Relaxed structures: Pnma CaZrO3(100) on Cmcm InBr(110)

2 cells of CaZrO3(100) on 3 of InBr(110), with [010] along [1-12]; the film is strained by +0.6% and −1.1% in the plane and +0.2% along its normal. The learned potential PET-MAD placed the film on the substrate, for up to three pairs of terminations. DFT then relaxed up to 6 Å on each side of the interface, with the rest of the substrate held and the rest of the film rigid, and the same atoms of each slab alone.

The interface (36 Br, 28 Ca, 36 In, 84 O and 28 Zr atoms), relaxed in r2SCAN+rVV10:
212
Lattice="4.5398 6.509 0 -9.0797 6.509 0 0 0 60.48" pbc="T T F"
Br -3.417 2.601 7.648
Br 1.123 2.601 7.648
Br -3.417 9.11 7.648
In -7.952 6.478 8.786
In -3.412 6.478 8.786
In 1.128 6.478 8.786
In -1.134 3.89 9.304
In -5.674 10.399 9.304
In -1.134 10.399 9.304
Br -1.141 1.107 10.572
Br -5.681 7.616 10.572
Br -1.141 7.616 10.572
Br -3.414 4.267 11.861
Br 1.125 4.267 11.861
Br -3.414 10.776 11.861
In -7.945 7.985 12.922
In -3.405 7.985 12.922
In 1.135 7.985 12.922
In -5.675 5.611 13.796
In -1.135 5.611 13.796
In 3.405 5.611 13.796
Br -1.135 2.81 14.828
Br -5.675 9.319 14.828
Br -1.135 9.319 14.828
Br -7.945 5.832 16.112
Br -3.405 5.832 16.112
Br 1.135 5.832 16.112
In -3.405 3.031 17.144
In 1.135 3.031 17.144
In -3.405 9.54 17.144
In -5.675 7.166 18.018
In -1.135 7.166 18.018
In 3.405 7.166 18.018
Br -5.675 4.365 19.049
Br -1.135 4.365 19.049
Br -5.675 10.874 19.049
Br -7.945 7.387 20.334
Br -3.405 7.387 20.334
Br 1.135 7.387 20.334
In -3.405 4.586 21.366
In 1.135 4.586 21.366
In -3.405 11.095 21.366
In -1.135 2.212 22.24
In -5.675 8.721 22.24
In -1.135 8.721 22.24
Br -5.675 5.92 23.271
Br -1.135 5.92 23.271
Br 3.405 5.92 23.271
Br 1.135 2.433 24.556
Br -3.405 8.942 24.556
Br 1.135 8.942 24.556
In -7.945 6.141 25.588
In -3.405 6.141 25.588
In 1.135 6.141 25.588
In -1.135 3.767 26.462
In -5.675 10.276 26.462
In -1.135 10.276 26.462
Br -1.214 0.904 27.514
Br -5.657 7.421 27.548
Br -1.339 7.524 27.764
Br 1.234 3.759 28.537
Br -3.489 10.856 28.683
Br -3.252 3.965 28.841
In -8.066 7.37 29.709
In 1.16 7.69 29.733
In -3.664 8.168 29.901
In -0.615 4.891 30.433
In -6.296 5.662 31.958
In -1.512 2.268 32.067
Br -0.922 8.774 32.16
Br 2.163 3.717 32.319
Br -2.996 5.804 32.262
O -1.05 3.752 33.638
O 1.793 7.733 33.563
O -5.674 7.093 33.714
O -2.954 11.002 33.669
Ca -0.59 6.409 34.216
O -0.036 1.182 34.348
Ca -5.024 9.601 34.338
Zr 0.519 3.175 34.711
O -4.662 4.445 34.671
Zr -4.107 6.402 34.707
Zr -1.753 9.769 34.671
Zr 2.793 6.529 34.789
O -3.238 8.303 34.885
Ca -2.867 3.162 34.957
O 1.201 5.188 34.99
Ca -7.42 6.385 34.993
O -2.28 5.735 35.739
O -0.496 8.273 35.715
O -5.069 11.563 35.723
O -6.828 9.037 35.774
O 2.276 7.459 36.44
O -0.481 3.428 36.452
O -5.042 6.702 36.499
O -2.352 10.583 36.459
Ca -2.819 8.008 37.224
O -3.314 3.5 37.313
Ca 1.711 4.713 37.273
O -7.893 6.767 37.305
Zr -1.715 4.824 37.509
Zr -6.26 8.051 37.539
Zr 0.518 8.053 37.519
Zr -4.007 11.299 37.538
Ca -5.165 4.814 37.848
O -0.067 6.073 37.806
O -4.634 9.329 37.792
Ca -0.625 1.625 37.915
O 1.705 2.876 38.696
O 3.448 5.385 38.693
O -2.814 6.148 38.684
O -1.081 8.666 38.673
O -1.083 3.774 39.265
O -5.622 7.028 39.265
O 1.708 7.772 39.271
O -2.832 11.026 39.271
Ca -0.633 6.465 40.121
Ca -5.173 9.719 40.121
O -0.079 1.183 40.18
O -4.619 4.438 40.18
Zr 0.552 3.163 40.425
Zr -3.988 6.418 40.425
Zr 2.821 6.419 40.425
Zr -1.718 9.673 40.425
Ca -2.801 3.117 40.728
O 1.183 5.145 40.669
Ca -7.341 6.372 40.728
O -3.357 8.399 40.669
O -2.351 5.809 41.584
O -0.604 8.32 41.578
O -6.891 9.063 41.584
O -5.144 11.575 41.578
O -0.604 3.438 42.159
O -5.144 6.692 42.159
O 2.187 7.436 42.153
O -2.353 10.691 42.153
Ca 1.738 4.744 43.009
Ca -2.801 7.999 43.009
O -3.357 3.518 43.069
O -7.896 6.773 43.069
Zr -1.717 4.792 43.312
Zr -6.257 8.046 43.312
Zr 0.552 8.046 43.313
Zr -3.988 11.3 43.313
Ca -0.635 1.583 43.615
Ca -5.175 4.838 43.615
O -0.078 6.065 43.557
O -4.618 9.32 43.557
O 1.709 2.89 44.466
O 3.456 5.402 44.471
O -2.831 6.144 44.466
O -1.084 8.657 44.471
O -1.083 3.774 45.042
O -5.622 7.028 45.042
O 1.708 7.772 45.048
O -2.832 11.026 45.048
Ca -0.633 6.465 45.897
Ca -5.173 9.719 45.897
O -0.079 1.183 45.957
O -4.619 4.438 45.957
Zr 0.552 3.163 46.201
Zr -3.988 6.418 46.201
Zr 2.821 6.419 46.201
Zr -1.718 9.673 46.201
O 1.183 5.145 46.445
O -3.357 8.399 46.445
Ca -2.801 3.117 46.504
Ca -7.341 6.372 46.504
O -2.351 5.809 47.36
O -0.604 8.32 47.354
O -6.891 9.063 47.36
O -5.144 11.575 47.354
O -0.625 3.439 47.918
O -5.165 6.693 47.918
O 2.181 7.458 47.913
O -2.359 10.713 47.913
Ca 1.743 4.737 48.716
Ca -2.797 7.992 48.716
O -3.358 3.518 48.914
O -7.897 6.773 48.914
Zr -1.683 4.77 49.111
Zr -6.223 8.025 49.111
Zr 0.584 8.019 49.111
Zr -3.955 11.273 49.111
Ca -0.66 1.607 49.408
Ca -5.2 4.862 49.408
O -0.083 6.066 49.367
O -4.623 9.321 49.367
O 1.607 2.909 50.132
O 3.4 5.476 50.141
O -2.932 6.163 50.132
O -1.139 8.73 50.141
O -1.067 3.807 50.821
O -5.607 7.061 50.821
O 1.677 7.75 50.833
O -2.863 11.004 50.833
O -0.313 1.349 51.859
Zr 0.754 3.147 51.901
O -4.853 4.603 51.859
Zr 2.908 6.235 51.897
Zr -3.785 6.402 51.901
Ca -0.506 6.392 51.856
Zr -1.632 9.489 51.897
Ca -5.046 9.647 51.856
Ca -2.943 3.244 52.143
Ca -7.483 6.499 52.143
O 1.237 5.109 52.344
O -3.303 8.363 52.344
O -2.37 5.444 52.811
O -0.259 8.48 52.816
O -6.91 8.698 52.811
O -4.799 11.734 52.816

The strained slab of Pnma CaZrO3(100) alone (28 Ca, 84 O and 28 Zr atoms), relaxed in r2SCAN+rVV10:
140
Lattice="4.5398 6.509 0 -9.0797 6.509 0 0 0 33.6" pbc="T T F"
O -1.078 4.112 7.297
O -5.614 7.367 7.294
O 1.358 7.592 7.289
O -3.182 10.85 7.292
O -0.139 1.197 7.76
O -4.678 4.452 7.76
Ca -0.504 6.32 7.954
Ca -5.044 9.573 7.955
Zr 0.338 3.161 8.207
O 1.409 4.958 8.235
Zr -4.2 6.414 8.207
Zr 2.728 6.586 8.21
O -3.13 8.214 8.235
Zr -1.813 9.842 8.211
Ca -2.936 3.164 8.273
Ca -7.472 6.424 8.273
O -2.382 5.761 9.29
O -0.586 8.326 9.278
O -6.923 9.011 9.288
O -5.13 11.579 9.28
O -0.527 3.399 9.971
O -5.068 6.652 9.969
O 2.232 7.362 9.96
O -2.309 10.613 9.962
Ca 1.756 4.697 10.689
Ca -2.783 7.953 10.69
O -3.366 3.501 10.76
O -7.907 6.754 10.76
Zr -1.764 4.795 11.003
Zr -6.304 8.049 11.003
Zr 0.507 8.055 11.003
Zr -4.034 11.309 11.003
O -0.088 6.045 11.188
O -4.628 9.299 11.188
Ca -0.653 1.575 11.401
Ca -5.193 4.829 11.401
O 1.714 2.873 12.189
O 3.445 5.361 12.194
O -2.825 6.128 12.19
O -1.094 8.617 12.194
O -1.098 3.757 12.754
O -5.638 7.012 12.754
O 1.693 7.755 12.76
O -2.847 11.009 12.76
Ca -0.648 6.448 13.609
Ca -5.188 9.702 13.609
O -0.094 1.166 13.669
O -4.634 4.421 13.669
Zr 0.537 3.147 13.913
Zr -4.003 6.401 13.913
Zr 2.806 6.402 13.914
Zr -1.734 9.656 13.914
Ca -2.817 3.1 14.216
O 1.167 5.128 14.158
Ca -7.357 6.355 14.216
O -3.373 8.383 14.158
O -2.367 5.792 15.072
O -0.619 8.304 15.067
O -6.907 9.046 15.072
O -5.159 11.558 15.067
O -0.619 3.421 15.647
O -5.159 6.675 15.647
O 2.171 7.42 15.641
O -2.369 10.674 15.641
Ca 1.723 4.727 16.498
Ca -2.817 7.982 16.498
O -3.372 3.501 16.558
O -7.912 6.756 16.558
Zr -1.732 4.775 16.8
Zr -6.272 8.03 16.8
Zr 0.536 8.029 16.801
Zr -4.004 11.284 16.801
O -0.094 6.048 17.046
O -4.633 9.303 17.046
Ca -0.65 1.567 17.103
Ca -5.19 4.821 17.103
O 1.694 2.873 17.955
O 3.44 5.386 17.959
O -2.846 6.128 17.955
O -1.1 8.64 17.959
O -1.098 3.757 18.53
O -5.638 7.012 18.53
O 1.693 7.755 18.536
O -2.847 11.009 18.536
O -0.094 1.166 19.445
O -4.634 4.421 19.445
Ca -0.648 6.448 19.386
Ca -5.188 9.702 19.386
Zr 0.537 3.147 19.689
Zr -4.003 6.401 19.689
Zr 2.806 6.402 19.69
Zr -1.734 9.656 19.69
O 1.167 5.128 19.934
O -3.373 8.383 19.934
Ca -2.817 3.1 19.992
Ca -7.357 6.355 19.992
O -2.367 5.792 20.849
O -0.619 8.304 20.843
O -6.907 9.046 20.849
O -5.159 11.558 20.843
O -0.641 3.422 21.406
O -5.18 6.677 21.406
O 2.166 7.441 21.402
O -2.374 10.696 21.402
Ca 1.728 4.72 22.205
Ca -2.812 7.975 22.205
O -3.373 3.501 22.403
O -7.913 6.756 22.403
Zr -1.699 4.753 22.599
Zr -6.239 8.008 22.599
Zr 0.569 8.002 22.6
Zr -3.971 11.256 22.6
Ca -0.675 1.591 22.897
Ca -5.215 4.845 22.897
O -0.099 6.049 22.855
O -4.639 9.304 22.855
O 1.592 2.892 23.621
O 3.385 5.459 23.629
O -2.948 6.146 23.621
O -1.155 8.713 23.629
O -1.082 3.79 24.309
O -5.622 7.044 24.309
O 1.661 7.733 24.321
O -2.878 10.987 24.321
O -0.329 1.332 25.348
O -4.868 4.587 25.348
Ca -0.521 6.376 25.345
Ca -5.061 9.63 25.345
Zr 0.739 3.13 25.389
Zr 2.893 6.218 25.386
Zr -3.801 6.385 25.389
Zr -1.647 9.472 25.386
Ca -2.958 3.227 25.631
Ca -7.498 6.482 25.631
O 1.222 5.092 25.833
O -3.318 8.347 25.833
O -2.386 5.427 26.299
O -0.274 8.463 26.305
O -6.925 8.681 26.299
O -4.814 11.717 26.305

The interface (36 Br, 28 Ca, 36 In, 84 O and 28 Zr atoms), relaxed in r2SCAN+rVV10:
212
Lattice="4.5398 6.509 0 -9.0797 6.509 0 0 0 60.48" pbc="T T F"
In -1.139 2.464 7.524
In -5.679 8.973 7.524
In -1.139 8.973 7.524
Br -5.68 6.161 8.39
Br -1.14 6.161 8.39
Br 3.4 6.161 8.39
Br -3.407 2.763 9.585
Br 1.133 2.763 9.585
Br -3.407 9.272 9.585
In -7.931 6.324 10.522
In -3.391 6.324 10.522
In 1.149 6.324 10.522
In -1.125 4.05 11.76
In -5.665 10.559 11.76
In -1.125 10.559 11.76
Br -1.135 1.255 12.665
Br -5.675 7.764 12.665
Br -1.135 7.764 12.665
Br -3.405 4.277 13.95
Br 1.135 4.277 13.95
Br -3.405 10.786 13.95
In -7.945 7.985 14.982
In -3.405 7.985 14.982
In 1.135 7.985 14.982
In -5.675 5.611 15.856
In -1.135 5.611 15.856
In 3.405 5.611 15.856
Br -1.135 2.81 16.887
Br -5.675 9.319 16.887
Br -1.135 9.319 16.887
Br -7.945 5.832 18.172
Br -3.405 5.832 18.172
Br 1.135 5.832 18.172
In -3.405 3.031 19.204
In 1.135 3.031 19.204
In -3.405 9.54 19.204
In -5.675 7.166 20.078
In -1.135 7.166 20.078
In 3.405 7.166 20.078
Br -5.675 4.365 21.109
Br -1.135 4.365 21.109
Br -5.675 10.874 21.109
Br -7.945 7.387 22.394
Br -3.405 7.387 22.394
Br 1.135 7.387 22.394
In -3.405 4.586 23.425
In 1.135 4.586 23.425
In -3.405 11.095 23.425
In -1.135 2.212 24.3
In -5.675 8.721 24.3
In -1.135 8.721 24.3
Br -5.675 5.92 25.331
Br -1.135 5.92 25.331
Br 3.405 5.92 25.331
Br 1.127 8.95 26.541
Br 1.121 2.501 26.615
Br -3.309 9.041 26.609
In 0.999 6.058 27.559
In -7.827 6.289 27.673
In -3.294 6.265 27.867
In -1.051 10.24 28.288
In -5.73 10.283 28.487
Br -5.57 7.54 29.45
Br -0.981 7.629 29.464
In -2.341 3.268 29.673
Br 2.967 6.893 30.261
Br 0.631 3.594 30.412
In -8.191 7.516 31.79
In 0.477 5.833 32.123
In -3.309 6.307 32.079
Br -4.303 10.505 32.337
Br -3.131 2.663 32.48
O -2.738 7.825 33.717
O -0.148 1.88 33.806
O 1.749 4.923 33.794
O -4.652 5.351 33.824
Ca -2.234 10.455 34.386
Ca 2.397 7.266 34.542
O -1.756 5.226 34.555
O -6.352 8.575 34.566
Zr -5.79 10.551 34.717
Zr -3.48 4.117 34.844
Zr -1.259 7.226 34.876
Zr -7.959 7.366 34.945
Ca -0.017 3.895 35.021
Ca -4.563 7.313 35.063
O -0.486 9.178 35.074
O -4.917 12.416 35.098
O -6.753 5.857 35.847
O -4.026 9.802 35.847
O -2.244 2.646 35.908
O 0.529 6.649 35.905
O 2.312 4.287 36.53
O 0.552 1.762 36.602
O -4.014 4.928 36.616
O -2.284 7.464 36.565
O -0.503 4.353 37.409
O -5.063 7.594 37.425
Ca 0.047 8.845 37.366
Ca -4.547 12.036 37.376
Zr -5.718 5.626 37.648
Zr 1.11 5.646 37.623
Zr -3.438 8.897 37.635
Zr -1.177 2.396 37.674
O 2.76 6.911 37.893
O -1.803 10.147 37.908
Ca -2.344 5.665 38.025
Ca -6.844 8.985 38.013
O -2.782 2.978 38.83
O -7.341 6.201 38.821
O 0.013 6.979 38.814
O -4.562 10.203 38.797
O 0.002 2.098 39.396
O 1.751 4.609 39.39
O -4.538 5.352 39.396
O -2.789 7.863 39.39
Ca 2.2 7.299 40.246
Ca -2.34 10.554 40.246
O -1.785 5.272 40.305
O -6.325 8.527 40.305
Zr -3.425 3.999 40.55
Zr -7.965 7.254 40.55
Zr -1.155 7.253 40.549
Zr -5.694 10.507 40.549
O 4.016 5.98 40.794
O -0.524 9.234 40.794
Ca 0.032 3.952 40.852
Ca -4.508 7.206 40.852
O -2.31 2.646 41.703
O -6.85 5.901 41.703
O 0.482 6.643 41.709
O -4.058 9.898 41.709
O 0.48 1.762 42.277
O 2.229 4.272 42.283
O -4.06 5.017 42.277
O -2.311 7.527 42.283
Ca 0.032 8.833 43.134
Ca -4.508 12.088 43.134
O -0.523 4.353 43.194
O -5.063 7.607 43.194
Zr -1.155 2.372 43.438
Zr -5.695 5.626 43.438
Zr 1.116 5.627 43.436
Zr -3.424 8.881 43.436
Ca -2.341 5.673 43.74
O 2.755 6.9 43.682
Ca -6.881 8.927 43.74
O -1.785 10.154 43.682
O -2.791 2.983 44.595
O -7.331 6.237 44.595
O 0.003 6.979 44.591
O -4.537 10.233 44.591
O 0.002 2.098 45.172
O 1.751 4.609 45.166
O -4.538 5.352 45.172
O -2.789 7.863 45.166
Ca 2.2 7.299 46.022
Ca -2.34 10.554 46.022
O -1.785 5.272 46.081
O -6.325 8.527 46.081
Zr -3.425 3.999 46.326
Zr -7.965 7.254 46.326
Zr -1.155 7.253 46.325
Zr -5.694 10.507 46.325
Ca 0.032 3.952 46.629
O 4.016 5.98 46.57
Ca -4.508 7.206 46.629
O -0.524 9.234 46.57
O -2.31 2.646 47.479
O -6.85 5.901 47.479
O 0.482 6.643 47.485
O -4.058 9.898 47.485
O 0.475 1.784 48.038
O 2.208 4.274 48.042
O -4.065 5.039 48.038
O -2.332 7.528 48.042
Ca 0.036 8.826 48.841
Ca -4.504 12.081 48.841
O -0.524 4.353 49.039
O -5.064 7.607 49.039
Zr -1.122 2.345 49.236
Zr -5.662 5.599 49.236
Zr 1.15 5.605 49.235
Zr -3.39 8.86 49.235
Ca -2.367 5.697 49.533
O 2.75 6.901 49.491
Ca -6.907 8.951 49.533
O -1.79 10.155 49.491
O -2.846 3.056 50.265
O -7.386 6.31 50.265
O -0.099 6.998 50.257
O -4.639 10.252 50.257
O 1.766 4.641 50.946
O -2.774 7.896 50.946
O -0.03 2.076 50.957
O -4.57 5.33 50.957
Zr -3.339 3.815 52.022
O -2.02 5.438 51.984
Zr -7.878 7.069 52.022
Zr -0.952 7.236 52.026
Ca 2.327 7.227 51.981
O -6.56 8.693 51.984
Zr -5.492 10.491 52.026
Ca -2.213 10.482 51.981
Ca -0.109 4.079 52.267
Ca -4.649 7.333 52.267
O 4.07 5.944 52.469
O -0.47 9.198 52.469
O -1.966 2.806 52.941
O -6.505 6.06 52.941
O 0.463 6.278 52.936
O -4.077 9.533 52.936
